Relaxed surfaces of OIn31Bi29 (P1)

Miller indices refer to the conventional cell with roughly a = 20.0 Å, b = 20.0 Å, c = 8.6 Å, alpha = 114.6°, beta = 114.6°, gamma = 117.2°. A slab's termination, or an adsorbate's site, needn't be the most stable one. Unless it was free, the lattice is the bulk crystal's, which may come from another functional.

A (001) slab (58 Bi, 62 In and 2 O atoms), relaxed in r2SCAN+rVV10 with the first 30 atoms held:
122
Lattice="19.9261 0 0 9.5522 17.8518 0 0 0 24.3827" pbc="T T F"
Bi 11.428 0.872 11.893
Bi 6.717 2.113 11.931
Bi 2.014 3.336 11.902
Bi 17.318 4.411 11.865
Bi 12.695 5.577 11.9
Bi 19.776 14.049 11.928
Bi 15.073 15.263 11.926
Bi 7.974 6.842 11.972
Bi 23.202 8.086 11.975
Bi 18.469 9.347 11.955
Bi 13.977 10.346 11.955
Bi 9.207 11.538 11.993
Bi 24.449 12.796 11.968
Bi 10.407 16.372 11.969
Bi 25.665 17.494 11.953
In 15.575 7.321 12.39
Bi 3.78 0.408 13.287
Bi 14.416 2.671 13.343
Bi 9.69 3.839 13.293
Bi 4.949 5.093 13.294
Bi 11.125 8.456 13.314
Bi 16.862 12.418 13.297
Bi 12.149 13.379 13.313
Bi 18.011 17.013 13.347
Bi 19.056 1.458 13.419
Bi 20.02 6.361 13.369
Bi 6.256 9.821 13.362
Bi 21.485 11.071 13.354
Bi 27.352 14.556 13.353
Bi 22.708 15.798 13.364
In 19.536 2.233 7.719
Bi 3.524 0.418 8.229
Bi 14.633 2.496 8.181
Bi 9.762 3.851 8.229
Bi 5.085 5.121 8.204
Bi 20.336 6.535 8.191
Bi 15.56 7.476 8.16
Bi 10.89 8.609 8.235
Bi 6.263 9.869 8.237
Bi 21.517 11.092 8.229
Bi 16.849 12.334 8.181
Bi 27.435 14.594 8.219
Bi 22.693 15.761 8.169
Bi 17.965 17.026 8.168
Bi 12.177 13.33 8.284
O 18.891 1.042 9.411
In 15.016 4.987 9.861
In 16.219 9.942 9.891
In 13.793 0.226 10.01
In 9.068 1.494 10.012
In 4.374 2.756 9.99
In 12.154 3.192 9.981
In 22.717 5.802 10.015
In 10.315 6.222 10.04
In 17.87 7.034 10.005
In 13.248 8.01 10.016
In 19.155 11.721 10.034
In 22.124 13.438 10.029
In 17.423 14.696 10.019
In 25.028 15.136 10.012
In 12.71 15.806 9.992
In 20.345 16.398 9.981
In 15.6 17.638 9.987
In 16.912 1.942 10.143
In 7.389 4.483 10.064
In 5.664 7.504 10.052
In 20.881 8.815 10.117
In 8.586 9.209 10.085
In 23.853 10.45 10.065
In 11.567 10.945 10.094
In 6.892 12.213 10.078
In 14.525 12.843 10.101
In 9.829 13.912 10.108
In 27.987 16.82 10.115
In 1.274 0.929 10.241
In 19.78 4.496 10.228
O 15.434 6.917 14.552
In 16.242 10.103 15.068
In 11.536 10.941 15.121
In 12.71 15.827 15.126
In 9.072 1.509 15.236
In 4.383 2.745 15.219
In 12.002 3.2 15.202
In 19.658 3.898 15.2
In 7.338 4.46 15.197
In 22.523 5.707 15.205
In 10.299 6.193 15.195
In 5.603 7.448 15.218
In 20.854 8.682 15.202
In 8.654 9.178 15.205
In 19.158 11.72 15.241
In 14.48 12.911 15.23
In 9.822 13.955 15.248
In 15.644 17.631 15.223
In 13.781 0.298 15.26
In 1.476 0.917 15.31
In 16.723 1.998 15.298
In 14.936 4.871 15.342
In 17.626 6.828 15.272
In 13.442 7.861 15.272
In 23.818 10.435 15.278
In 6.854 12.18 15.268
In 22.122 13.421 15.255
In 17.419 14.7 15.307
In 25.046 15.15 15.295
In 20.362 16.388 15.266
In 27.998 16.906 15.266
Bi 18.41 9.214 16.921
Bi 13.919 10.345 16.906
Bi 6.725 2.124 17.047
Bi 7.957 6.814 17.013
Bi 23.183 8.044 17.045
Bi 9.238 11.559 17.028
Bi 15.019 15.273 17.049
Bi 11.414 0.892 17.076
Bi 2.067 3.332 17.061
Bi 17.32 4.428 17.082
Bi 12.611 5.575 17.066
Bi 24.433 12.782 17.108
Bi 19.768 14.017 17.099
Bi 10.436 16.346 17.062
Bi 25.651 17.507 17.116

A (001) slab (58 Bi, 62 In and 2 O atoms), relaxed in r2SCAN+rVV10 with the first 31 atoms held:
122
Lattice="19.9261 0 0 9.5522 17.8518 0 0 0 23.882" pbc="T T F"
Bi 11.428 0.872 10.996
Bi 6.717 2.113 11.034
Bi 2.014 3.336 11.005
Bi 17.318 4.411 10.967
Bi 12.695 5.577 11.003
Bi 19.776 14.049 11.03
Bi 15.073 15.263 11.028
Bi 7.974 6.842 11.075
Bi 23.202 8.086 11.078
Bi 18.469 9.347 11.058
Bi 13.977 10.346 11.057
Bi 9.207 11.538 11.095
Bi 24.449 12.796 11.07
Bi 10.407 16.372 11.072
Bi 25.665 17.494 11.056
In 15.575 7.321 11.492
Bi 3.78 0.408 12.39
Bi 14.416 2.671 12.445
Bi 9.69 3.839 12.396
Bi 4.949 5.093 12.396
Bi 11.125 8.456 12.416
Bi 16.862 12.418 12.4
Bi 12.149 13.379 12.416
Bi 18.011 17.013 12.449
Bi 19.056 1.458 12.522
Bi 20.02 6.361 12.472
Bi 6.256 9.821 12.465
Bi 21.485 11.071 12.456
Bi 27.352 14.556 12.455
Bi 22.708 15.798 12.467
O 15.449 6.964 13.659
Bi 3.504 0.423 7.349
Bi 14.669 2.484 7.305
Bi 9.773 3.846 7.34
Bi 5.102 5.114 7.312
Bi 20.327 6.5 7.306
Bi 15.542 7.484 7.261
Bi 10.888 8.615 7.34
Bi 6.269 9.876 7.345
Bi 21.51 11.073 7.34
Bi 16.843 12.343 7.287
Bi 27.431 14.572 7.323
Bi 22.697 15.757 7.283
Bi 17.959 17.026 7.279
Bi 12.168 13.354 7.402
O 18.916 0.975 8.617
In 15.028 4.983 8.962
In 16.214 9.947 8.993
In 13.813 0.231 9.129
In 9.068 1.49 9.121
In 4.356 2.744 9.095
In 12.175 3.181 9.083
In 22.735 5.8 9.118
In 10.316 6.221 9.143
In 17.851 7.044 9.099
In 13.242 8.008 9.125
In 19.151 11.718 9.137
In 22.123 13.429 9.133
In 17.423 14.699 9.129
In 25.034 15.141 9.124
In 12.688 15.849 9.114
In 20.348 16.401 9.086
In 15.574 17.647 9.082
In 1.081 1.028 9.193
In 17.065 1.943 9.161
In 7.394 4.476 9.174
In 5.667 7.506 9.156
In 20.876 8.784 9.224
In 8.589 9.208 9.192
In 23.853 10.444 9.169
In 11.569 10.953 9.194
In 6.891 12.217 9.186
In 14.515 12.856 9.206
In 9.822 13.926 9.227
In 27.984 16.803 9.218
In 19.794 4.538 9.395
In 16.262 10.095 14.181
In 11.536 10.904 14.186
In 12.737 15.867 14.182
In 9.083 1.511 14.34
In 4.391 2.759 14.332
In 12.011 3.199 14.306
In 19.649 3.905 14.309
In 7.339 4.465 14.29
In 22.521 5.706 14.302
In 10.31 6.177 14.304
In 5.601 7.446 14.326
In 20.855 8.682 14.312
In 8.649 9.136 14.29
In 14.516 12.912 14.296
In 9.759 13.95 14.267
In 15.66 17.667 14.321
In 13.782 0.301 14.362
In 1.486 0.94 14.401
In 16.718 2.01 14.407
In 14.948 4.894 14.426
In 17.641 6.846 14.381
In 13.447 7.871 14.382
In 23.804 10.42 14.386
In 19.168 11.714 14.352
In 6.809 12.185 14.365
In 22.116 13.418 14.353
In 17.448 14.696 14.406
In 25.027 15.147 14.409
In 20.367 16.388 14.372
In 27.963 16.914 14.36
Bi 18.423 9.225 16.05
Bi 13.92 10.381 16.031
Bi 7.963 6.806 16.121
Bi 9.235 11.55 16.119
Bi 15.029 15.285 16.144
Bi 11.418 0.891 16.184
Bi 6.737 2.138 16.156
Bi 2.064 3.33 16.169
Bi 17.315 4.444 16.188
Bi 12.628 5.579 16.169
Bi 23.181 8.03 16.156
Bi 24.414 12.77 16.22
Bi 19.772 14.013 16.21
Bi 10.44 16.307 16.159
Bi 25.647 17.509 16.226
In 12.054 13.381 16.614

A (01-1) slab (58 Bi, 62 In and 2 O atoms), relaxed in r2SCAN+rVV10 with the first 67 atoms held:
122
Lattice="14.6974 0 0 -5.3395 17.592 0 0 0 30.4159" pbc="T T F"
Bi 2.104 13.26 11.3
Bi 5.773 13.258 11.468
In 8.099 7.935 11.568
In -3.407 14.908 11.786
Bi -1.112 9.623 11.869
Bi 2.59 9.598 11.887
In 4.847 4.341 12.043
In 8.065 11.321 12.269
Bi -0.652 5.953 12.386
Bi 10.372 6.011 12.366
In 2.216 16.463 12.442
In 1.794 0.731 12.562
In 4.87 7.711 12.715
Bi 7.121 2.38 12.849
Bi 10.764 2.199 12.96
In 8.079 14.645 13.004
In 1.642 4.101 13.209
Bi -1.138 16.437 13.246
In 4.852 11.024 13.391
In 13.187 0.451 13.649
Bi -0.468 12.851 13.741
Bi 10.367 12.732 13.755
In 1.622 7.448 13.859
In 4.904 14.331 14.146
Bi 7.14 9.143 14.232
Bi 10.853 9.131 14.329
O 3.206 15.793 14.288
In 13.071 3.786 14.362
In 1.657 10.802 14.562
Bi 3.916 5.565 14.694
Bi 7.632 5.524 14.818
In 4.53 17.57 14.954
In -1.59 7.177 15.068
Bi 0.723 1.936 15.175
Bi 4.35 2.034 15.302
In 1.773 14.316 15.307
In 9.899 3.571 15.554
In -1.529 10.627 15.697
Bi -3.976 15.876 15.699
Bi 7.006 15.878 15.656
In 6.575 0.133 16.046
Bi 3.9 12.244 16.087
Bi 7.564 12.206 16.203
In 9.904 6.95 16.304
In -1.657 13.946 16.334
Bi 0.682 8.649 16.521
Bi 4.381 8.639 16.707
In 6.682 3.388 16.801
Bi 12.176 5.018 17.05
In 9.872 10.311 16.983
Bi 1.184 5.019 17.174
In -1.815 17.361 17.266
Bi 8.966 1.398 17.509
In 6.671 6.723 17.483
Bi 12.653 1.437 17.616
In 9.814 13.697 17.642
Bi 0.572 15.379 17.902
In 3.445 3.12 18.034
In 6.671 10.057 18.198
Bi 4.326 15.351 18.154
In -5.074 17.148 18.291
Bi -2.531 11.793 18.398
Bi 1.137 11.792 18.567
In 3.464 6.469 18.667
In 6.655 13.442 18.885
Bi -2.046 8.131 18.985
Bi 8.95 8.157 18.967
Bi 0.726 10.781 7.251
Bi 12.281 7.037 7.794
Bi 9.087 3.403 8.268
In 2.866 8.991 8.335
In 3.008 12.426 8.426
Bi 0.563 17.323 8.566
In -0.302 5.242 8.95
In 2.863 15.341 8.958
In -0.213 8.552 9.196
Bi -2.481 13.72 9.167
In 11.151 1.59 9.46
Bi 5.05 10.575 9.494
Bi 8.969 10.12 9.65
In 11.267 4.886 9.727
In -0.204 11.849 9.923
Bi 2.116 6.628 9.992
In 8.009 1.212 10.114
Bi 5.83 6.496 10.109
In 11.258 8.233 10.409
In -0.215 15.182 10.547
Bi 2.612 2.893 10.551
Bi 13.536 2.908 10.623
Bi 4.888 16.671 10.777
In 8.07 4.567 10.903
In -3.406 11.544 11.067
Bi 8.956 16.815 11.072
In 4.888 0.998 11.18
In 0.227 2.883 19.154
Bi 5.754 4.555 19.431
In 3.44 9.833 19.388
Bi 9.696 4.667 19.457
In -2.38 14.926 19.567
Bi 6.35 0.618 19.672
In 6.546 16.842 19.658
In 0.172 6.213 19.808
Bi 2.496 0.929 19.899
In 3.519 13.125 20.084
In 11.822 2.644 20.313
Bi 8.937 14.935 20.299
In 0.203 9.5 20.423
Bi 9.843 11.155 20.673
Bi 5.785 11.238 20.814
In 3.255 16.46 20.761
In 8.655 2.23 20.875
In 11.725 6.1 21.208
Bi 2.447 7.643 21.262
In 0.461 12.704 21.335
O -1.319 14.041 21.297
Bi -0.725 4.107 21.805
In 11.713 9.041 21.818
In -0.071 15.992 21.874
In -2.655 12.47 22.092
Bi 10.75 0.469 22.177
Bi 2.488 14.335 22.71
Bi -0.659 10.576 23.176

A (001) slab (58 Bi, 62 In and 2 O atoms), relaxed in RPBE with the first 34 atoms held:
122
Lattice="20.5996 0 0 9.8232 18.3817 0 0 0 24.5605" pbc="T T F"
In 1.229 1.018 10.209
In 14.954 13.23 10.164
In 10.102 14.347 10.195
In 28.883 17.351 10.201
Bi 11.808 0.907 12.004
Bi 6.945 2.162 12.047
Bi 17.866 4.537 11.994
Bi 13.055 5.736 11.992
Bi 19.113 9.606 12.042
Bi 20.401 14.444 12.045
Bi 2.16 3.422 12.062
Bi 8.238 7.03 12.072
Bi 23.983 8.315 12.065
Bi 14.37 10.694 12.069
Bi 9.457 11.888 12.105
Bi 25.229 13.166 12.08
Bi 15.542 15.705 12.063
Bi 10.691 16.868 12.13
Bi 26.478 18.008 12.08
In 16.071 7.549 12.43
Bi 3.914 0.401 13.295
Bi 10.007 3.943 13.296
Bi 5.133 5.233 13.289
Bi 11.493 8.69 13.29
Bi 6.417 10.095 13.321
Bi 22.209 11.371 13.324
Bi 17.411 12.687 13.267
Bi 12.49 13.805 13.317
Bi 28.221 14.991 13.339
Bi 23.437 16.243 13.341
Bi 18.583 17.5 13.327
Bi 19.693 1.515 13.446
Bi 14.907 2.8 13.36
Bi 20.668 6.512 13.369
In 18.503 0.806 7.081
Bi 15.059 2.582 8.177
Bi 10.024 3.946 8.222
Bi 5.22 5.227 8.224
Bi 20.996 6.607 8.241
Bi 16.05 7.708 8.169
Bi 11.245 8.881 8.25
Bi 22.224 11.392 8.24
Bi 17.359 12.681 8.222
Bi 23.416 16.225 8.216
Bi 18.552 17.486 8.203
Bi 3.716 0.375 8.277
Bi 6.484 10.142 8.254
Bi 12.537 13.784 8.338
Bi 28.324 15.062 8.259
O 19.098 0.988 9.186
In 15.495 5.154 9.883
In 4.504 2.785 10.028
In 12.485 3.297 10
In 10.634 6.39 10.041
In 18.46 7.232 9.998
In 13.663 8.257 10.047
In 16.716 10.216 9.958
In 19.78 12.04 10.044
In 20.987 16.869 10.043
In 16.099 18.126 10.018
In 14.243 0.242 10.071
In 9.362 1.512 10.053
In 7.604 4.597 10.104
In 23.494 5.952 10.072
In 5.852 7.7 10.086
In 21.573 9.016 10.123
In 8.87 9.473 10.129
In 24.649 10.739 10.082
In 11.91 11.311 10.127
In 7.08 12.568 10.118
In 22.831 13.813 10.078
In 17.967 15.1 10.081
In 25.837 15.599 10.064
In 13.071 16.313 10.105
In 17.352 2.026 10.212
In 20.474 4.632 10.442
O 15.962 7.154 14.65
In 23.281 5.858 15.237
In 21.555 8.929 15.239
In 8.912 9.442 15.217
In 11.879 11.267 15.166
In 14.897 13.327 15.25
In 13.086 16.311 15.248
In 14.236 0.315 15.3
In 9.374 1.537 15.3
In 4.523 2.826 15.298
In 12.401 3.311 15.276
In 20.294 4.016 15.312
In 7.591 4.594 15.271
In 10.647 6.38 15.267
In 5.781 7.671 15.286
In 24.597 10.732 15.332
In 19.847 12.063 15.275
In 7.046 12.523 15.309
In 22.841 13.815 15.321
In 10.088 14.38 15.321
In 17.971 15.088 15.317
In 25.847 15.603 15.346
In 21.02 16.866 15.31
In 28.878 17.418 15.345
In 16.148 18.145 15.279
In 1.515 0.951 15.394
In 17.279 2.078 15.377
In 18.219 7.041 15.403
In 13.873 8.119 15.386
In 16.82 10.566 15.404
In 15.433 5.059 15.464
Bi 14.311 10.685 17.041
Bi 11.791 0.916 17.149
Bi 6.944 2.182 17.124
Bi 8.225 7.028 17.091
Bi 23.94 8.27 17.114
Bi 19.083 9.478 17.065
Bi 9.506 11.893 17.088
Bi 15.519 15.721 17.118
Bi 2.126 3.438 17.155
Bi 17.879 4.564 17.215
Bi 13.02 5.75 17.181
Bi 25.233 13.154 17.172
Bi 20.391 14.436 17.163
Bi 10.713 16.836 17.165
Bi 26.444 18.036 17.191

A (001) slab with H added as an adsorbate (58 Bi, 1 H, 62 In and 2 O atoms), relaxed in RPBE with the first 76 atoms held:
123
Lattice="20.5996 0 0 9.8232 18.3817 0 0 0 24.5605" pbc="T T F"
Bi 17.879 4.564 6.096
Bi 13.02 5.75 6.129
Bi 25.233 13.154 6.139
Bi 20.391 14.436 6.147
Bi 10.713 16.836 6.146
Bi 26.444 18.036 6.119
Bi 11.791 0.916 6.161
Bi 6.944 2.182 6.186
Bi 2.126 3.438 6.155
Bi 8.225 7.028 6.22
Bi 23.94 8.27 6.197
Bi 19.083 9.478 6.246
Bi 9.506 11.893 6.222
Bi 15.519 15.721 6.192
Bi 14.311 10.685 6.269
In 15.433 5.059 7.847
In 1.515 0.951 7.917
In 17.279 2.078 7.934
In 18.219 7.041 7.908
In 13.873 8.119 7.925
In 16.82 10.566 7.907
In 14.236 0.315 8.01
In 9.374 1.537 8.01
In 4.523 2.826 8.013
In 12.401 3.311 8.034
In 20.294 4.016 7.998
In 7.591 4.594 8.039
In 10.647 6.38 8.044
In 5.781 7.671 8.024
In 24.597 10.732 7.978
In 19.847 12.063 8.036
In 7.046 12.523 8.002
In 22.841 13.815 7.989
In 10.088 14.38 7.99
In 17.971 15.088 7.994
In 25.847 15.603 7.964
In 21.02 16.866 8
In 28.878 17.418 7.965
In 16.148 18.145 8.032
In 23.281 5.858 8.074
In 21.555 8.929 8.071
In 8.912 9.442 8.094
In 11.879 11.267 8.145
In 14.897 13.327 8.061
In 13.086 16.311 8.062
O 15.962 7.154 8.661
Bi 19.693 1.515 9.865
Bi 20.668 6.512 9.941
Bi 3.914 0.401 10.015
Bi 14.907 2.8 9.95
Bi 10.007 3.943 10.014
Bi 5.133 5.233 10.021
Bi 11.493 8.69 10.021
Bi 6.417 10.095 9.99
Bi 22.209 11.371 9.986
Bi 17.411 12.687 10.043
Bi 12.49 13.805 9.993
Bi 28.221 14.991 9.971
Bi 23.437 16.243 9.97
Bi 18.583 17.5 9.983
In 16.071 7.549 10.88
Bi 2.16 3.422 11.249
Bi 8.238 7.03 11.238
Bi 23.983 8.315 11.245
Bi 14.37 10.694 11.241
Bi 9.457 11.888 11.205
Bi 25.229 13.166 11.23
Bi 15.542 15.705 11.248
Bi 10.691 16.868 11.18
Bi 26.478 18.008 11.231
Bi 11.808 0.907 11.306
Bi 6.945 2.162 11.263
Bi 17.866 4.537 11.317
Bi 13.055 5.736 11.319
Bi 19.113 9.606 11.269
Bi 20.401 14.444 11.265
In 1.954 0.829 12.883
In 20.48 4.622 12.866
In 28.845 17.226 13.048
In 17.046 2.098 13.068
In 10.156 14.317 13.148
In 14.167 0.213 13.218
In 7.623 4.622 13.209
In 5.856 7.713 13.212
In 21.566 8.996 13.187
In 8.871 9.47 13.184
In 24.642 10.723 13.237
In 11.912 11.278 13.174
In 7.074 12.525 13.193
In 14.98 13.195 13.178
In 22.815 13.771 13.227
In 17.967 15.072 13.241
In 25.807 15.549 13.21
In 16.19 18.097 13.235
In 9.36 1.518 13.273
In 4.625 2.855 13.314
In 12.416 3.322 13.288
In 23.504 5.953 13.254
In 10.635 6.404 13.27
In 18.471 7.224 13.306
In 13.664 8.266 13.266
In 16.726 10.212 13.346
In 19.78 12.024 13.266
In 13.151 16.173 13.255
In 20.964 16.858 13.258
In 15.468 5.206 13.426
O 18.473 0.738 14.423
H 19.185 1.172 14.926
Bi 12.55 13.702 15.026
Bi 3.948 0.313 15.074
Bi 10.003 3.959 15.101
Bi 5.25 5.283 15.114
Bi 21.001 6.589 15.074
Bi 16.065 7.727 15.146
Bi 11.242 8.875 15.071
Bi 6.478 10.128 15.065
Bi 22.216 11.373 15.079
Bi 17.377 12.662 15.111
Bi 28.298 14.995 15.058
Bi 23.413 16.2 15.1
Bi 18.58 17.467 15.118
Bi 14.862 2.622 15.152
In 26.535 18.013 15.946

A (001) slab with OH added as an adsorbate (58 Bi, 1 H, 62 In and 3 O atoms), relaxed in RPBE with the first 76 atoms held:
124
Lattice="20.5996 0 0 9.8232 18.3817 0 0 0 24.5605" pbc="T T F"
Bi 17.879 4.564 6.096
Bi 13.02 5.75 6.129
Bi 25.233 13.154 6.139
Bi 20.391 14.436 6.147
Bi 10.713 16.836 6.146
Bi 26.444 18.036 6.119
Bi 11.791 0.916 6.161
Bi 6.944 2.182 6.186
Bi 2.126 3.438 6.155
Bi 8.225 7.028 6.22
Bi 23.94 8.27 6.197
Bi 19.083 9.478 6.246
Bi 9.506 11.893 6.222
Bi 15.519 15.721 6.192
Bi 14.311 10.685 6.269
In 15.433 5.059 7.847
In 1.515 0.951 7.917
In 17.279 2.078 7.934
In 18.219 7.041 7.908
In 13.873 8.119 7.925
In 16.82 10.566 7.907
In 14.236 0.315 8.01
In 9.374 1.537 8.01
In 4.523 2.826 8.013
In 12.401 3.311 8.034
In 20.294 4.016 7.998
In 7.591 4.594 8.039
In 10.647 6.38 8.044
In 5.781 7.671 8.024
In 24.597 10.732 7.978
In 19.847 12.063 8.036
In 7.046 12.523 8.002
In 22.841 13.815 7.989
In 10.088 14.38 7.99
In 17.971 15.088 7.994
In 25.847 15.603 7.964
In 21.02 16.866 8
In 28.878 17.418 7.965
In 16.148 18.145 8.032
In 23.281 5.858 8.074
In 21.555 8.929 8.071
In 8.912 9.442 8.094
In 11.879 11.267 8.145
In 14.897 13.327 8.061
In 13.086 16.311 8.062
O 15.962 7.154 8.661
Bi 19.693 1.515 9.865
Bi 20.668 6.512 9.941
Bi 3.914 0.401 10.015
Bi 14.907 2.8 9.95
Bi 10.007 3.943 10.014
Bi 5.133 5.233 10.021
Bi 11.493 8.69 10.021
Bi 6.417 10.095 9.99
Bi 22.209 11.371 9.986
Bi 17.411 12.687 10.043
Bi 12.49 13.805 9.993
Bi 28.221 14.991 9.971
Bi 23.437 16.243 9.97
Bi 18.583 17.5 9.983
In 16.071 7.549 10.88
Bi 2.16 3.422 11.249
Bi 8.238 7.03 11.238
Bi 23.983 8.315 11.245
Bi 14.37 10.694 11.241
Bi 9.457 11.888 11.205
Bi 25.229 13.166 11.23
Bi 15.542 15.705 11.248
Bi 10.691 16.868 11.18
Bi 26.478 18.008 11.231
Bi 11.808 0.907 11.306
Bi 6.945 2.162 11.263
Bi 17.866 4.537 11.317
Bi 13.055 5.736 11.319
Bi 19.113 9.606 11.269
Bi 20.401 14.444 11.265
In 1.646 0.982 13.106
In 17.097 2.022 13.143
In 10.111 14.353 13.149
In 28.804 17.34 13.134
In 14.188 0.218 13.236
In 20.421 4.142 13.158
In 7.586 4.612 13.212
In 23.4 5.899 13.223
In 5.822 7.691 13.213
In 21.545 8.929 13.2
In 8.857 9.47 13.181
In 24.629 10.724 13.224
In 11.903 11.29 13.181
In 7.072 12.541 13.192
In 14.962 13.207 13.18
In 22.821 13.777 13.238
In 17.961 15.068 13.232
In 25.822 15.578 13.228
In 13.099 16.234 13.229
In 16.133 18.103 13.24
In 9.349 1.506 13.26
In 4.557 2.81 13.292
In 12.413 3.314 13.285
In 10.625 6.395 13.269
In 18.503 7.122 13.271
In 13.672 8.259 13.286
In 16.739 10.183 13.347
In 19.781 12.018 13.256
In 20.975 16.856 13.269
In 15.478 5.174 13.428
O 20.759 2.219 14.24
O 18.437 0.738 14.371
H 19.918 1.707 14.396
Bi 12.533 13.724 15.004
Bi 3.889 0.31 15.074
Bi 9.99 3.95 15.091
Bi 5.19 5.266 15.082
Bi 20.95 6.48 15.07
Bi 16.091 7.71 15.13
Bi 11.236 8.87 15.064
Bi 6.467 10.128 15.051
Bi 22.202 11.339 15.068
Bi 17.369 12.652 15.097
Bi 28.288 15.002 15.06
Bi 23.419 16.205 15.1
Bi 18.551 17.465 15.105
Bi 14.849 2.629 15.157
In 17.38 0.086 16.204

A (001) slab with OH added as an adsorbate (58 Bi, 1 H, 62 In and 3 O atoms), relaxed in RPBE with the first 76 atoms held:
124
Lattice="20.5996 0 0 9.8232 18.3817 0 0 0 24.5605" pbc="T T F"
Bi 17.879 4.564 6.096
Bi 13.02 5.75 6.129
Bi 25.233 13.154 6.139
Bi 20.391 14.436 6.147
Bi 10.713 16.836 6.146
Bi 26.444 18.036 6.119
Bi 11.791 0.916 6.161
Bi 6.944 2.182 6.186
Bi 2.126 3.438 6.155
Bi 8.225 7.028 6.22
Bi 23.94 8.27 6.197
Bi 19.083 9.478 6.246
Bi 9.506 11.893 6.222
Bi 15.519 15.721 6.192
Bi 14.311 10.685 6.269
In 15.433 5.059 7.847
In 1.515 0.951 7.917
In 17.279 2.078 7.934
In 18.219 7.041 7.908
In 13.873 8.119 7.925
In 16.82 10.566 7.907
In 14.236 0.315 8.01
In 9.374 1.537 8.01
In 4.523 2.826 8.013
In 12.401 3.311 8.034
In 20.294 4.016 7.998
In 7.591 4.594 8.039
In 10.647 6.38 8.044
In 5.781 7.671 8.024
In 24.597 10.732 7.978
In 19.847 12.063 8.036
In 7.046 12.523 8.002
In 22.841 13.815 7.989
In 10.088 14.38 7.99
In 17.971 15.088 7.994
In 25.847 15.603 7.964
In 21.02 16.866 8
In 28.878 17.418 7.965
In 16.148 18.145 8.032
In 23.281 5.858 8.074
In 21.555 8.929 8.071
In 8.912 9.442 8.094
In 11.879 11.267 8.145
In 14.897 13.327 8.061
In 13.086 16.311 8.062
O 15.962 7.154 8.661
Bi 19.693 1.515 9.865
Bi 20.668 6.512 9.941
Bi 3.914 0.401 10.015
Bi 14.907 2.8 9.95
Bi 10.007 3.943 10.014
Bi 5.133 5.233 10.021
Bi 11.493 8.69 10.021
Bi 6.417 10.095 9.99
Bi 22.209 11.371 9.986
Bi 17.411 12.687 10.043
Bi 12.49 13.805 9.993
Bi 28.221 14.991 9.971
Bi 23.437 16.243 9.97
Bi 18.583 17.5 9.983
In 16.071 7.549 10.88
Bi 2.16 3.422 11.249
Bi 8.238 7.03 11.238
Bi 23.983 8.315 11.245
Bi 14.37 10.694 11.241
Bi 9.457 11.888 11.205
Bi 25.229 13.166 11.23
Bi 15.542 15.705 11.248
Bi 10.691 16.868 11.18
Bi 26.478 18.008 11.231
Bi 11.808 0.907 11.306
Bi 6.945 2.162 11.263
Bi 17.866 4.537 11.317
Bi 13.055 5.736 11.319
Bi 19.113 9.606 11.269
Bi 20.401 14.444 11.265
In 1.723 0.976 13.093
In 20.463 4.265 13.136
In 10.107 14.354 13.134
In 14.207 0.236 13.244
In 17.146 2.005 13.179
In 7.603 4.615 13.214
In 23.429 5.931 13.225
In 5.835 7.704 13.217
In 21.562 8.983 13.188
In 8.865 9.474 13.18
In 24.645 10.738 13.224
In 11.903 11.295 13.177
In 7.087 12.558 13.194
In 14.961 13.206 13.183
In 22.831 13.799 13.233
In 17.97 15.07 13.235
In 25.841 15.591 13.241
In 13.104 16.226 13.226
In 28.808 17.372 13.166
In 16.177 18.094 13.231
In 9.367 1.513 13.261
In 4.591 2.816 13.289
In 12.434 3.316 13.287
In 10.633 6.399 13.27
In 18.5 7.142 13.272
In 13.676 8.26 13.283
In 16.736 10.186 13.348
In 19.785 12.029 13.258
In 20.993 16.855 13.265
In 15.479 5.174 13.411
O 18.629 0.841 14.256
O 21.073 2.482 14.65
Bi 12.527 13.73 15.002
Bi 28.317 14.989 15.038
Bi 3.95 0.295 15.076
Bi 14.86 2.664 15.13
Bi 10 3.955 15.09
Bi 5.2 5.266 15.086
Bi 20.978 6.577 15.074
Bi 16.089 7.703 15.128
Bi 11.244 8.875 15.065
Bi 6.476 10.133 15.052
Bi 22.216 11.368 15.068
Bi 17.369 12.654 15.098
Bi 23.425 16.216 15.097
Bi 18.575 17.467 15.106
H 21.789 2.886 15.176
In 19.526 1.41 16.167
